Relaxed surfaces of HfTi2O6 (C2/m)

Miller indices refer to the conventional cell with roughly a = 10.7 Å, b = 3.9 Å, c = 11.6 Å, beta = 111.3°. A slab's termination, or an adsorbate's site, needn't be the most stable one. Unless it was free, the lattice is the bulk crystal's, which may come from another functional.

A (001) slab with H2O added as an adsorbate (2 H, 6 Hf, 37 O and 12 Ti atoms), relaxed in r2SCAN with the first 18 atoms held:
57
Lattice="-5.8273 5.3177 0 -5.8273 -5.3177 0 0 0 24.5949" pbc="T T F"
O -7.778 -1.299 6.31
O -3.892 -1.299 6.312
O -5.834 4.019 6.311
O -5.84 -3.468 7.006
O -7.783 1.849 7.006
O -3.898 1.85 7.008
Ti -7.78 -2.919 7.161
Ti -3.897 -2.919 7.161
Ti -5.839 2.398 7.161
O -9.73 0.366 7.59
O -5.845 0.367 7.588
O -1.96 0.367 7.59
Ti -11.638 -0.01 7.664
Ti -7.754 -0.01 7.662
Ti -3.869 -0.008 7.664
O -7.771 -1.979 8.649
O -3.891 -1.982 8.651
O -5.834 3.338 8.65
O -5.851 -4.924 9.733
O -7.767 0.361 9.709
O -3.896 0.359 9.69
Hf -7.776 -1.475 10.627
Hf -3.903 -1.47 10.642
Hf -5.835 3.907 10.647
O -3.892 3.423 10.743
O -7.781 3.436 10.797
O -5.842 -1.863 10.884
O -3.898 -3.451 11.285
O -5.841 1.884 11.309
O -7.777 -3.429 11.376
Hf -7.777 1.468 11.441
Hf -3.902 1.453 11.422
Hf -5.831 -3.845 11.615
O -7.833 -0.387 12.401
O -3.878 -0.374 12.377
O -5.804 4.909 12.405
O -3.975 1.957 13.432
O -7.81 1.946 13.467
O -5.74 -3.458 13.608
Ti -7.783 -0.191 14.31
Ti -5.79 -5.254 14.436
O -5.857 -0.417 14.393
O -1.917 -0.449 14.415
Ti -3.981 -0.077 14.368
O -9.717 -0.422 14.528
Ti -3.975 2.837 14.943
Ti -7.75 3.017 14.86
O -7.814 -1.934 15.039
O -3.84 -1.861 15.101
O -5.842 3.395 15.143
Ti -5.85 -2.421 15.359
O -7.715 1.213 15.817
O -3.952 1.192 15.763
O -5.905 -4.164 15.912
H -7.255 0.951 16.621
O -5.771 -1.567 16.976
H -5.131 -0.88 17.193

A (001) slab with H2O added as an adsorbate (2 H, 6 Hf, 37 O and 12 Ti atoms), relaxed in r2SCAN with the first 18 atoms held:
57
Lattice="-5.8273 5.3177 0 -5.8273 -5.3177 0 0 0 24.5949" pbc="T T F"
O -7.778 -1.299 6.31
O -3.892 -1.299 6.312
O -5.834 4.019 6.311
O -5.84 -3.468 7.006
O -7.783 1.849 7.006
O -3.898 1.85 7.008
Ti -7.78 -2.919 7.161
Ti -3.897 -2.919 7.161
Ti -5.839 2.398 7.161
O -9.73 0.366 7.59
O -5.845 0.367 7.588
O -1.96 0.367 7.59
Ti -11.638 -0.01 7.664
Ti -7.754 -0.01 7.662
Ti -3.869 -0.008 7.664
O -7.771 -1.979 8.649
O -3.891 -1.982 8.651
O -5.834 3.338 8.65
O -5.837 -4.936 9.726
O -7.772 0.363 9.695
O -3.903 0.363 9.694
Hf -7.779 -1.462 10.646
Hf -3.896 -1.462 10.647
Hf -5.837 3.882 10.656
O -5.837 -1.874 10.828
O -7.778 3.426 10.759
O -3.895 3.425 10.758
O -7.778 -3.437 11.322
O -3.896 -3.438 11.32
O -5.837 1.889 11.342
Hf -7.776 1.452 11.43
Hf -3.895 1.45 11.432
Hf -5.836 -3.857 11.516
O -7.81 -0.372 12.384
O -3.862 -0.375 12.384
O -5.838 4.934 12.409
O -7.816 1.963 13.442
O -3.898 1.96 13.442
O -5.853 -3.375 13.528
O -5.816 -0.394 14.413
Ti -7.868 -0.038 14.387
Ti -3.991 -0.041 14.388
Ti -0.09 -0.002 14.442
O -9.711 -0.397 14.504
O -1.921 -0.41 14.512
Ti -7.759 2.877 14.939
Ti -3.908 2.87 14.942
Ti -5.839 -2.431 15.08
O -7.789 -1.869 15.098
O -3.877 -1.87 15.12
O -5.829 3.423 15.098
O -5.847 -4.081 15.846
O -7.741 1.235 15.781
O -3.944 1.243 15.783
H -6.474 -0.604 17.027
O -5.868 -1.357 17.087
H -5.004 -0.962 17.253

A (001) slab (6 Hf, 36 O and 12 Ti atoms), relaxed in r2SCAN with the first 18 atoms held:
54
Lattice="-5.8273 5.3177 0 -5.8273 -5.3177 0 0 0 24.5949" pbc="T T F"
O -7.778 -1.299 6.31
O -3.892 -1.299 6.312
O -5.834 4.019 6.311
O -5.84 -3.468 7.006
O -7.783 1.849 7.006
O -3.898 1.85 7.008
Ti -7.78 -2.919 7.161
Ti -3.897 -2.919 7.161
Ti -5.839 2.398 7.161
O -9.73 0.366 7.59
O -5.845 0.367 7.588
O -1.96 0.367 7.59
Ti -11.638 -0.01 7.664
Ti -7.754 -0.01 7.662
Ti -3.869 -0.008 7.664
O -7.771 -1.979 8.649
O -3.891 -1.982 8.651
O -5.834 3.338 8.65
O -5.837 -4.95 9.699
O -7.779 0.368 9.698
O -3.896 0.367 9.698
Hf -7.78 -1.45 10.653
Hf -3.895 -1.45 10.654
Hf -5.838 3.868 10.654
O -5.837 -1.88 10.784
O -7.78 3.438 10.782
O -3.895 3.437 10.779
O -7.78 -3.435 11.312
O -3.895 -3.435 11.313
O -5.837 1.884 11.316
Hf -5.836 -3.864 11.441
Hf -7.779 1.454 11.44
Hf -3.894 1.454 11.44
O -7.782 -0.365 12.395
O -3.895 -0.364 12.396
O -5.838 4.953 12.397
O -5.85 -3.337 13.445
O -7.794 1.981 13.446
O -3.907 1.982 13.445
Ti -7.853 0.019 14.427
Ti -3.968 0.018 14.427
Ti -0.083 0.018 14.427
O -9.703 -0.351 14.505
O -5.818 -0.353 14.504
O -1.933 -0.353 14.505
Ti -5.832 -2.397 14.936
Ti -7.775 2.921 14.936
Ti -3.889 2.921 14.936
O -7.774 -1.841 15.083
O -3.889 -1.841 15.084
O -5.831 3.477 15.083
O -5.849 -4.005 15.788
O -7.79 1.312 15.789
O -3.906 1.313 15.788

A (001) slab with NH3 added as an adsorbate (3 H, 6 Hf, 1 N, 36 O and 12 Ti atoms), relaxed in r2SCAN with the first 18 atoms held:
58
Lattice="-5.8273 5.3177 0 -5.8273 -5.3177 0 0 0 24.5949" pbc="T T F"
O -7.778 -1.299 6.31
O -3.892 -1.299 6.312
O -5.834 4.019 6.311
O -5.84 -3.468 7.006
O -7.783 1.849 7.006
O -3.898 1.85 7.008
Ti -7.78 -2.919 7.161
Ti -3.897 -2.919 7.161
Ti -5.839 2.398 7.161
O -9.73 0.366 7.59
O -5.845 0.367 7.588
O -1.96 0.367 7.59
Ti -11.638 -0.01 7.664
Ti -7.754 -0.01 7.662
Ti -3.869 -0.008 7.664
O -7.771 -1.979 8.649
O -3.891 -1.982 8.651
O -5.834 3.338 8.65
O -5.824 -4.924 9.727
O -7.784 0.359 9.689
O -3.904 0.36 9.707
Hf -7.772 -1.468 10.643
Hf -3.903 -1.474 10.63
Hf -5.842 3.908 10.648
O -7.786 3.431 10.761
O -3.894 3.441 10.794
O -5.835 -1.867 10.87
O -7.779 -3.449 11.29
O -5.835 1.882 11.285
O -3.897 -3.428 11.376
Hf -7.773 1.454 11.417
Hf -3.901 1.472 11.434
Hf -5.844 -3.852 11.603
O -7.781 -0.37 12.383
O -3.871 -0.378 12.406
O -5.865 4.912 12.399
O -7.672 1.948 13.43
O -3.881 1.977 13.454
O -5.918 -3.45 13.594
Ti -3.84 -0.179 14.317
O -9.758 -0.402 14.427
Ti -7.7 -0.034 14.373
Ti -5.851 -5.193 14.456
O -5.842 -0.419 14.497
O -1.96 -0.368 14.519
Ti -3.945 3.042 14.845
Ti -7.706 2.865 14.927
O -3.837 -1.915 14.983
O -7.854 -1.845 15.073
O -5.836 3.429 15.145
Ti -5.891 -2.352 15.332
O -7.749 1.247 15.771
O -3.961 1.248 15.822
O -5.785 -4.118 15.919
H -4.517 1.007 16.57
N -5.888 -1.682 17.125
H -6.313 -0.813 17.427
H -5.724 -2.285 17.92

A (001) slab with NH3 added as an adsorbate (3 H, 6 Hf, 1 N, 36 O and 12 Ti atoms), relaxed in r2SCAN with the first 18 atoms held:
58
Lattice="-5.8273 5.3177 0 -5.8273 -5.3177 0 0 0 24.5949" pbc="T T F"
O -7.778 -1.299 6.31
O -3.892 -1.299 6.312
O -5.834 4.019 6.311
O -5.84 -3.468 7.006
O -7.783 1.849 7.006
O -3.898 1.85 7.008
Ti -7.78 -2.919 7.161
Ti -3.897 -2.919 7.161
Ti -5.839 2.398 7.161
O -9.73 0.366 7.59
O -5.845 0.367 7.588
O -1.96 0.367 7.59
Ti -11.638 -0.01 7.664
Ti -7.754 -0.01 7.662
Ti -3.869 -0.008 7.664
O -7.771 -1.979 8.649
O -3.891 -1.982 8.651
O -5.834 3.338 8.65
O -5.837 -4.936 9.72
O -7.776 0.363 9.693
O -3.9 0.363 9.693
Hf -7.78 -1.46 10.648
Hf -3.898 -1.46 10.649
Hf -5.839 3.884 10.655
O -5.838 -1.872 10.827
O -7.781 3.433 10.769
O -3.896 3.431 10.763
O -7.78 -3.436 11.322
O -3.897 -3.435 11.32
O -5.839 1.886 11.317
Hf -7.779 1.453 11.424
Hf -3.9 1.454 11.424
Hf -5.839 -3.858 11.51
O -7.805 -0.368 12.389
O -3.874 -0.366 12.39
O -5.835 4.937 12.404
O -7.76 1.962 13.435
O -3.886 1.971 13.434
O -5.819 -3.378 13.519
Ti -11.593 0.042 14.446
Ti -7.716 -0.011 14.394
Ti -3.807 -0.013 14.394
O -9.745 -0.377 14.516
O -5.867 -0.388 14.46
O -1.963 -0.363 14.501
Ti -7.763 2.898 14.921
Ti -3.927 2.9 14.922
Ti -5.854 -2.379 15.054
O -7.808 -1.858 15.088
O -3.876 -1.85 15.075
O -5.847 3.451 15.098
O -5.832 -4.059 15.842
O -7.751 1.286 15.783
O -3.917 1.277 15.781
H -5.552 -0.541 17.134
N -5.785 -1.53 17.165
H -6.675 -1.629 17.638
H -5.08 -2.011 17.711
